Relaxed structures from a DFT study of Ge on Si's site at the Frank partial of interstitial type in Si (Fd-3m)

They can include metastable forms and reference structures, such as a clean host or a free molecule. Learned potentials proposed many of the starting structures, and made any amorphous part.

The defect in the dipole's cell (GeSi623, charge +2), relaxed in r2SCAN:
624
Lattice="20.0514 -20.3168 -0.0005 20.2121 20.3168 -0.0013 0 0 15.3992" pbc="T T T"
Si 25.363 -12.385 0.026
Si 18.648 -9.757 0.02
Si 14.118 -9.166 0.005
Si 20.896 -9.008 0.041
Si 14.136 -6.774 0.045
Si 25.561 6.789 0.041
Si 18.802 9.019 0.039
Si 25.58 9.181 0.002
Si 21.05 9.77 0.018
Si 14.338 12.399 0.021
Si 25.375 -10.04 0.062
Si 27.662 -9.512 0.104
Si 27.656 -7.127 0.119
Si 20.92 -6.658 0.081
Si 29.924 -6.548 0.131
Si 23.198 -5.971 0.101
Si 16.369 -5.899 0.069
Si 23.238 -3.596 0.14
Si 16.383 -3.519 0.12
Si 11.803 -2.817 0.123
Si 18.66 -2.738 0.129
Si 21.035 2.75 0.128
Si 27.892 2.876 0.114
Si 23.312 3.533 0.116
Si 16.454 3.603 0.141
Si 23.328 5.913 0.066
Si 16.498 5.979 0.1
Si 9.778 6.564 0.134
Si 18.777 6.668 0.079
Si 12.046 7.142 0.12
Si 12.039 9.527 0.103
Si 14.327 10.053 0.06
Si 29.939 -4.147 0.174
Si 25.523 -2.89 0.165
Si 18.709 -0.366 0.192
Si 20.984 0.378 0.19
Si 14.168 2.894 0.169
Si 9.764 4.164 0.181
Si 25.473 -0.476 0.274
Si 14.179 0.473 0.279
Si 11.919 -0.298 0.427
Ge 27.766 0.321 0.435
Si 8.309 -1.345 1.476
Si 31.386 1.35 1.468
Si 6.022 -1.135 1.6
Si 33.743 -1.114 1.645
Si 33.674 1.15 1.596
Si 19.756 -19.143 1.75
Si 35.852 -1.949 1.73
Si 5.968 1.129 1.666
Si 3.858 1.963 1.74
Si 37.82 1.982 1.727
Si 22.094 18.35 1.731
Si 19.945 19.161 1.744
Si 17.564 -15.993 1.835
Si 6.387 -4.77 1.841
Si 8.506 -3.642 1.841
Si 31.188 3.649 1.835
Si 33.306 4.782 1.836
Si 19.939 15.214 1.85
Si 22.135 16.009 1.833
Si 24.123 -16.052 1.875
Si 19.759 -15.2 1.855
Si 13.081 -13.208 1.868
Si 19.755 -12.868 1.899
Si 15.264 -12.233 1.888
Si 21.99 -12.139 1.923
Si 15.274 -9.875 1.927
Si 10.809 -9.577 1.892
Si 17.501 -9.018 1.948
Si 10.86 -7.197 1.89
Si 33.332 -4.731 1.896
Si 35.631 -4.251 1.866
Si 6.37 4.745 1.906
Si 28.837 7.213 1.887
Si 22.196 9.03 1.946
Si 28.887 9.593 1.892
Si 24.423 9.888 1.924
Si 17.709 12.152 1.918
Si 24.432 12.245 1.886
Si 19.944 12.883 1.895
Si 26.615 13.22 1.867
Si 13.257 13.257 1.945
Si 26.445 -13.243 1.951
Si 28.741 -10.432 2.032
Si 22.01 -9.803 1.963
Si 24.287 -9.177 1.989
Si 31.001 -7.486 2.04
Si 24.307 -6.813 2.023
Si 17.519 -6.656 1.99
Si 26.589 -6.194 2.048
Si 12.98 -6.035 1.973
Si 19.78 -5.881 2.009
Si 12.97 -3.598 2.038
Si 24.466 2.751 2.047
Si 19.884 3.528 2.049
Si 26.723 3.621 2.036
Si 19.917 5.892 2.007
Si 26.715 6.055 1.973
Si 13.111 6.208 2.049
Si 22.178 6.668 1.987
Si 15.393 6.826 2.022
Si 8.7 7.502 2.044
Si 15.413 9.189 1.987
Si 17.69 9.816 1.961
Si 10.961 10.448 2.031
Si 26.622 -3.786 2.082
Si 19.812 -3.517 2.051
Si 28.905 -3.149 2.138
Si 22.099 -2.786 2.068
Si 15.229 -2.737 2.052
Si 22.117 -0.409 2.126
Si 17.571 0.421 2.124
Si 17.596 2.798 2.069
Si 10.796 3.157 2.14
Si 13.076 3.801 2.085
Si 15.306 -0.341 2.177
Si 24.38 0.355 2.179
Si 10.885 0.718 2.425
Si 28.832 -0.719 2.456
Si 8.837 -0.076 3.339
Si 30.879 0.084 3.341
Si 5.043 -1.925 3.547
Si 34.656 1.939 3.541
Si 32.548 -1.584 3.568
Si 2.887 -1.155 3.646
Si 36.811 1.173 3.642
Si 7.169 1.595 3.585
Si 20.769 -18.337 3.678
Si 36.847 -1.142 3.654
Si 2.857 1.161 3.666
Si 18.934 18.353 3.675
Si 20.835 -15.995 3.776
Si 23.054 -15.255 3.802
Si 16.468 -15.229 3.765
Si 16.431 -12.906 3.809
Si 23.081 -12.94 3.845
Si 18.644 -12.097 3.827
Si 11.957 -10.234 3.818
Si 9.711 -6.545 3.805
Si 5.185 -4.216 3.756
Si 9.733 -4.153 3.79
Si 32.255 -3.871 3.817
Si 7.448 3.885 3.827
Si 29.965 4.165 3.784
Si 34.51 4.23 3.752
Si 29.987 6.557 3.801
Si 32.121 7.717 3.795
Si 27.74 10.248 3.817
Si 21.054 12.11 3.825
Si 27.788 12.614 3.797
Si 23.267 12.92 3.807
Si 16.621 12.954 3.84
Si 23.228 15.242 3.765
Si 16.647 15.269 3.794
Si 18.865 16.011 3.77
Si 25.363 -12.385 3.876
Si 25.375 -10.04 3.912
Si 18.649 -9.756 3.87
Si 14.117 -9.167 3.855
Si 20.897 -9.006 3.891
Si 14.136 -6.775 3.895
Si 20.922 -6.655 3.93
Si 16.369 -5.9 3.919
Si 23.327 5.912 3.916
Si 18.777 6.668 3.929
Si 25.559 6.792 3.893
Si 18.801 9.019 3.889
Si 25.579 9.183 3.854
Si 21.05 9.77 3.868
Si 14.327 10.053 3.91
Si 14.338 12.399 3.871
Si 27.662 -9.512 3.954
Si 27.656 -7.127 3.969
Si 29.925 -6.551 3.982
Si 23.201 -5.967 3.951
Si 29.939 -4.152 4.028
Si 23.243 -3.591 3.99
Si 16.383 -3.519 3.97
Si 25.529 -2.881 4.016
Si 11.803 -2.817 3.973
Si 18.66 -2.738 3.98
Si 18.707 -0.366 4.043
Si 20.981 0.378 4.043
Si 21.035 2.75 3.978
Si 27.894 2.83 3.966
Si 14.168 2.894 4.019
Si 23.313 3.531 3.966
Si 16.454 3.603 3.991
Si 9.764 4.164 4.031
Si 16.498 5.979 3.95
Si 9.778 6.564 3.984
Si 12.046 7.142 3.97
Si 12.039 9.527 3.953
Si 25.518 -0.46 4.125
Si 14.179 0.473 4.129
Si 11.918 -0.297 4.276
Si 27.778 0.312 4.28
Si 8.309 -1.345 5.325
Si 31.397 1.357 5.324
Si 6.022 -1.135 5.45
Si 33.683 1.151 5.449
Si 33.744 -1.113 5.498
Si 5.968 1.129 5.516
Si 19.755 -19.143 5.599
Si 35.852 -1.949 5.582
Si 3.858 1.963 5.59
Si 37.819 1.982 5.576
Si 22.094 18.351 5.581
Si 19.945 19.162 5.595
Si 24.123 -16.052 5.724
Si 17.564 -15.993 5.684
Si 19.759 -15.2 5.705
Si 13.082 -13.207 5.718
Si 19.755 -12.868 5.748
Si 15.264 -12.232 5.738
Si 10.809 -9.579 5.741
Si 10.86 -7.198 5.74
Si 6.387 -4.77 5.691
Si 33.332 -4.731 5.746
Si 35.631 -4.251 5.716
Si 8.506 -3.642 5.691
Si 31.19 3.653 5.686
Si 33.308 4.783 5.686
Si 28.837 7.21 5.735
Si 28.887 9.59 5.741
Si 24.432 12.246 5.737
Si 19.944 12.883 5.745
Si 26.615 13.22 5.717
Si 19.939 15.214 5.699
Si 22.135 16.009 5.683
Si 26.445 -13.243 5.8
Si 21.99 -12.139 5.772
Si 15.274 -9.875 5.777
Si 22.01 -9.803 5.813
Si 24.287 -9.177 5.839
Si 17.502 -9.017 5.798
Si 17.519 -6.656 5.84
Si 12.98 -6.035 5.822
Si 6.37 4.745 5.756
Si 26.717 6.048 5.819
Si 22.178 6.668 5.837
Si 22.196 9.03 5.796
Si 15.413 9.189 5.837
Si 17.689 9.816 5.811
Si 24.422 9.889 5.775
Si 17.709 12.152 5.768
Si 13.257 13.257 5.795
Si 28.741 -10.432 5.882
Si 31.002 -7.487 5.891
Si 24.308 -6.813 5.873
Si 26.589 -6.194 5.897
Si 19.781 -5.88 5.858
Si 26.623 -3.787 5.932
Si 12.97 -3.598 5.888
Si 19.813 -3.517 5.9
Si 22.1 -2.786 5.918
Si 15.229 -2.737 5.902
Si 24.467 2.75 5.898
Si 17.596 2.798 5.919
Si 19.884 3.529 5.899
Si 26.726 3.61 5.882
Si 13.075 3.801 5.935
Si 19.917 5.892 5.857
Si 13.111 6.208 5.898
Si 15.393 6.826 5.872
Si 8.7 7.502 5.894
Si 10.961 10.447 5.881
Si 28.902 -3.141 5.984
Si 22.124 -0.409 5.973
Si 15.305 -0.342 6.027
Si 17.57 0.421 5.975
Si 24.39 0.354 6.023
Si 10.796 3.156 5.99
Si 28.815 -0.702 6.275
Si 10.885 0.718 6.274
Si 8.836 -0.076 7.189
Si 30.867 0.086 7.183
Si 5.043 -1.925 7.397
Si 32.539 -1.582 7.416
Si 7.169 1.595 7.435
Si 34.66 1.941 7.394
Si 20.769 -18.337 7.527
Si 2.887 -1.155 7.496
Si 36.847 -1.142 7.505
Si 2.857 1.161 7.516
Si 36.814 1.174 7.493
Si 18.935 18.353 7.525
Si 20.836 -15.994 7.625
Si 16.469 -15.228 7.615
Si 5.185 -4.216 7.606
Si 9.733 -4.154 7.64
Si 29.964 4.165 7.634
Si 34.511 4.231 7.603
Si 32.121 7.717 7.645
Si 27.788 12.613 7.646
Si 23.228 15.243 7.614
Si 16.647 15.269 7.644
Si 18.865 16.011 7.62
Si 23.054 -15.255 7.652
Si 16.431 -12.906 7.659
Si 23.081 -12.94 7.695
Si 25.363 -12.385 7.726
Si 18.644 -12.097 7.677
Si 11.956 -10.234 7.668
Si 18.649 -9.756 7.719
Si 14.117 -9.167 7.704
Si 20.898 -9.006 7.741
Si 14.136 -6.775 7.744
Si 9.711 -6.546 7.654
Si 32.254 -3.87 7.666
Si 7.448 3.885 7.677
Si 29.986 6.557 7.651
Si 25.561 6.787 7.741
Si 18.801 9.019 7.739
Si 25.58 9.18 7.702
Si 21.049 9.77 7.717
Si 27.74 10.247 7.666
Si 21.054 12.11 7.674
Si 14.338 12.399 7.721
Si 23.266 12.921 7.657
Si 16.621 12.954 7.69
Si 25.375 -10.04 7.762
Si 27.662 -9.512 7.803
Si 27.656 -7.127 7.819
Si 20.922 -6.655 7.78
Si 29.924 -6.548 7.83
Si 23.202 -5.967 7.801
Si 16.369 -5.899 7.768
Si 23.244 -3.591 7.84
Si 16.383 -3.519 7.819
Si 11.803 -2.817 7.822
Si 18.66 -2.738 7.829
Si 21.036 2.75 7.827
Si 27.893 2.829 7.817
Si 23.314 3.531 7.816
Si 16.454 3.603 7.841
Si 23.328 5.912 7.766
Si 16.498 5.979 7.8
Si 9.778 6.564 7.834
Si 18.777 6.668 7.779
Si 12.046 7.141 7.82
Si 12.039 9.526 7.803
Si 14.327 10.053 7.759
Si 29.937 -4.147 7.875
Si 25.53 -2.881 7.866
Si 18.711 -0.366 7.891
Si 20.986 0.378 7.89
Si 14.168 2.894 7.869
Si 9.764 4.163 7.881
Si 25.519 -0.459 7.976
Si 14.178 0.473 7.979
Si 11.918 -0.298 8.126
Si 27.779 0.311 8.124
Si 8.309 -1.345 9.175
Si 31.393 1.357 9.169
Si 6.022 -1.135 9.3
Si 33.739 -1.113 9.346
Si 33.679 1.152 9.297
Si 19.757 -19.143 9.45
Si 35.848 -1.949 9.43
Si 5.968 1.129 9.366
Si 3.858 1.963 9.44
Si 37.821 1.982 9.427
Si 22.095 18.35 9.431
Si 19.946 19.162 9.444
Si 17.565 -15.993 9.534
Si 6.387 -4.77 9.54
Si 8.506 -3.642 9.541
Si 31.189 3.653 9.536
Si 33.308 4.783 9.536
Si 19.939 15.214 9.549
Si 22.135 16.009 9.533
Si 24.123 -16.052 9.574
Si 19.76 -15.199 9.555
Si 13.082 -13.207 9.568
Si 19.755 -12.868 9.598
Si 15.264 -12.232 9.587
Si 21.991 -12.139 9.622
Si 15.274 -9.874 9.626
Si 10.809 -9.578 9.591
Si 17.502 -9.017 9.647
Si 10.86 -7.198 9.59
Si 33.332 -4.731 9.595
Si 35.631 -4.25 9.566
Si 6.37 4.745 9.605
Si 28.837 7.21 9.585
Si 22.196 9.03 9.645
Si 28.887 9.591 9.591
Si 24.422 9.889 9.623
Si 17.71 12.152 9.618
Si 24.432 12.245 9.585
Si 19.944 12.883 9.595
Si 26.615 13.22 9.566
Si 13.257 13.258 9.645
Si 26.445 -13.243 9.65
Si 28.741 -10.433 9.732
Si 22.011 -9.803 9.663
Si 24.287 -9.177 9.688
Si 31.001 -7.487 9.739
Si 24.308 -6.813 9.723
Si 17.519 -6.656 9.689
Si 26.589 -6.194 9.747
Si 12.98 -6.035 9.672
Si 19.781 -5.88 9.708
Si 12.97 -3.598 9.737
Si 19.813 -3.517 9.75
Si 24.467 2.75 9.748
Si 19.884 3.529 9.748
Si 26.727 3.609 9.732
Si 19.917 5.892 9.707
Si 26.717 6.047 9.669
Si 13.111 6.208 9.748
Si 22.178 6.668 9.686
Si 15.393 6.826 9.722
Si 8.7 7.501 9.744
Si 15.413 9.189 9.686
Si 17.689 9.816 9.661
Si 10.961 10.447 9.73
Si 26.623 -3.787 9.781
Si 28.903 -3.142 9.833
Si 22.1 -2.786 9.767
Si 15.229 -2.738 9.751
Si 22.125 -0.41 9.822
Si 17.57 0.421 9.823
Si 17.596 2.798 9.768
Si 10.796 3.156 9.84
Si 13.075 3.801 9.785
Si 15.305 -0.342 9.876
Si 24.391 0.354 9.874
Si 28.815 -0.703 10.119
Si 10.885 0.718 10.124
Si 8.836 -0.076 11.039
Si 30.866 0.088 11.032
Si 5.044 -1.925 11.247
Si 34.659 1.941 11.241
Si 32.538 -1.581 11.266
Si 2.888 -1.155 11.346
Si 36.813 1.174 11.342
Si 7.169 1.595 11.284
Si 20.77 -18.337 11.378
Si 36.847 -1.142 11.352
Si 2.857 1.161 11.367
Si 18.934 18.353 11.374
Si 20.836 -15.995 11.475
Si 23.054 -15.255 11.502
Si 16.469 -15.228 11.465
Si 16.432 -12.905 11.508
Si 23.081 -12.94 11.545
Si 18.644 -12.097 11.526
Si 11.957 -10.234 11.518
Si 9.711 -6.545 11.504
Si 5.186 -4.216 11.456
Si 9.733 -4.153 11.489
Si 32.254 -3.87 11.516
Si 7.448 3.885 11.527
Si 29.965 4.166 11.484
Si 34.512 4.232 11.452
Si 29.987 6.558 11.501
Si 32.121 7.718 11.495
Si 27.74 10.248 11.516
Si 21.054 12.11 11.524
Si 27.788 12.614 11.496
Si 23.267 12.92 11.506
Si 16.621 12.954 11.54
Si 23.229 15.242 11.464
Si 16.647 15.269 11.494
Si 18.865 16.01 11.469
Si 25.363 -12.385 11.575
Si 25.374 -10.04 11.611
Si 18.649 -9.756 11.569
Si 14.117 -9.167 11.554
Si 20.898 -9.006 11.59
Si 14.136 -6.775 11.594
Si 20.922 -6.655 11.63
Si 16.369 -5.9 11.618
Si 23.327 5.912 11.615
Si 16.498 5.979 11.65
Si 18.777 6.668 11.629
Si 25.559 6.791 11.588
Si 18.802 9.019 11.589
Si 25.579 9.182 11.551
Si 21.05 9.769 11.567
Si 14.327 10.053 11.609
Si 14.338 12.399 11.57
Si 27.662 -9.513 11.653
Si 27.655 -7.128 11.669
Si 29.924 -6.551 11.678
Si 23.201 -5.967 11.651
Si 29.938 -4.152 11.722
Si 23.243 -3.591 11.689
Si 16.383 -3.519 11.669
Si 25.529 -2.882 11.715
Si 11.803 -2.817 11.672
Si 18.66 -2.738 11.678
Si 18.708 -0.366 11.74
Si 20.981 0.378 11.737
Si 21.035 2.75 11.677
Si 27.895 2.829 11.667
Si 14.168 2.894 11.719
Si 23.313 3.532 11.665
Si 16.454 3.603 11.69
Si 9.764 4.164 11.731
Si 9.777 6.564 11.684
Si 12.046 7.142 11.67
Si 12.039 9.527 11.652
Si 25.52 -0.46 11.826
Si 14.179 0.473 11.829
Si 11.919 -0.298 11.976
Si 27.782 0.308 11.971
Si 8.31 -1.345 13.025
Si 31.395 1.359 13.018
Si 6.022 -1.135 13.15
Si 33.681 1.152 13.145
Si 33.742 -1.113 13.193
Si 5.968 1.129 13.216
Si 19.755 -19.143 13.299
Si 35.851 -1.949 13.278
Si 3.859 1.963 13.29
Si 37.819 1.982 13.277
Si 22.094 18.35 13.281
Si 19.945 19.161 13.294
Si 24.123 -16.052 13.424
Si 17.564 -15.993 13.384
Si 19.759 -15.2 13.405
Si 13.082 -13.206 13.417
Si 19.755 -12.868 13.448
Si 15.265 -12.231 13.437
Si 10.809 -9.577 13.441
Si 10.86 -7.197 13.439
Si 6.387 -4.77 13.391
Si 33.332 -4.731 13.444
Si 35.631 -4.25 13.415
Si 8.507 -3.642 13.391
Si 31.191 3.656 13.385
Si 33.309 4.784 13.385
Si 28.837 7.213 13.434
Si 28.887 9.593 13.44
Si 24.432 12.245 13.436
Si 19.944 12.883 13.445
Si 26.615 13.22 13.416
Si 19.939 15.214 13.399
Si 22.135 16.009 13.383
Si 26.445 -13.243 13.5
Si 21.99 -12.139 13.472
Si 15.274 -9.874 13.476
Si 22.01 -9.804 13.513
Si 24.287 -9.178 13.538
Si 17.502 -9.017 13.497
Si 17.519 -6.656 13.539
Si 12.98 -6.035 13.522
Si 6.37 4.745 13.455
Si 26.715 6.054 13.515
Si 22.178 6.668 13.537
Si 22.196 9.03 13.495
Si 15.413 9.189 13.536
Si 17.69 9.816 13.511
Si 24.423 9.888 13.473
Si 17.709 12.152 13.468
Si 13.257 13.257 13.494
Si 28.741 -10.432 13.582
Si 31.001 -7.486 13.59
Si 24.306 -6.814 13.572
Si 26.588 -6.196 13.597
Si 19.78 -5.881 13.558
Si 26.623 -3.789 13.629
Si 12.97 -3.598 13.587
Si 19.812 -3.517 13.599
Si 22.099 -2.787 13.616
Si 15.229 -2.737 13.601
Si 17.596 2.798 13.618
Si 24.465 2.751 13.598
Si 19.884 3.529 13.598
Si 26.722 3.62 13.575
Si 13.076 3.801 13.634
Si 19.917 5.892 13.557
Si 13.111 6.208 13.598
Si 15.393 6.826 13.571
Si 8.7 7.502 13.594
Si 10.96 10.448 13.581
Si 28.904 -3.147 13.679
Si 22.117 -0.41 13.669
Si 15.306 -0.342 13.726
Si 17.571 0.421 13.673
Si 24.379 0.354 13.717
Si 10.796 3.157 13.69
Si 28.835 -0.715 13.95
Si 10.885 0.718 13.974
Si 8.837 -0.076 14.889
Si 30.874 0.08 14.874
Si 5.043 -1.925 15.097
Si 32.546 -1.584 15.114
Si 7.17 1.595 15.134
Si 34.656 1.94 15.093
Si 20.77 -18.337 15.227
Si 2.887 -1.155 15.196
Si 36.847 -1.142 15.202
Si 2.857 1.161 15.216
Si 36.811 1.174 15.192
Si 18.934 18.353 15.224
Si 20.835 -15.995 15.325
Si 16.468 -15.229 15.315
Si 5.186 -4.216 15.305
Si 9.733 -4.153 15.339
Si 29.97 4.18 15.333
Si 34.511 4.231 15.302
Si 32.123 7.721 15.345
Si 27.788 12.613 15.346
Si 23.229 15.242 15.314
Si 16.647 15.269 15.344
Si 18.865 16.011 15.319
Si 23.054 -15.255 15.352
Si 16.431 -12.906 15.358
Si 23.081 -12.94 15.394
Si 18.644 -12.098 15.376
Si 11.957 -10.231 15.368
Si 9.711 -6.545 15.354
Si 32.256 -3.871 15.366
Si 7.448 3.885 15.377
Si 29.989 6.567 15.351
Si 27.741 10.248 15.366
Si 21.054 12.111 15.374
Si 23.267 12.92 15.356
Si 16.621 12.954 15.39
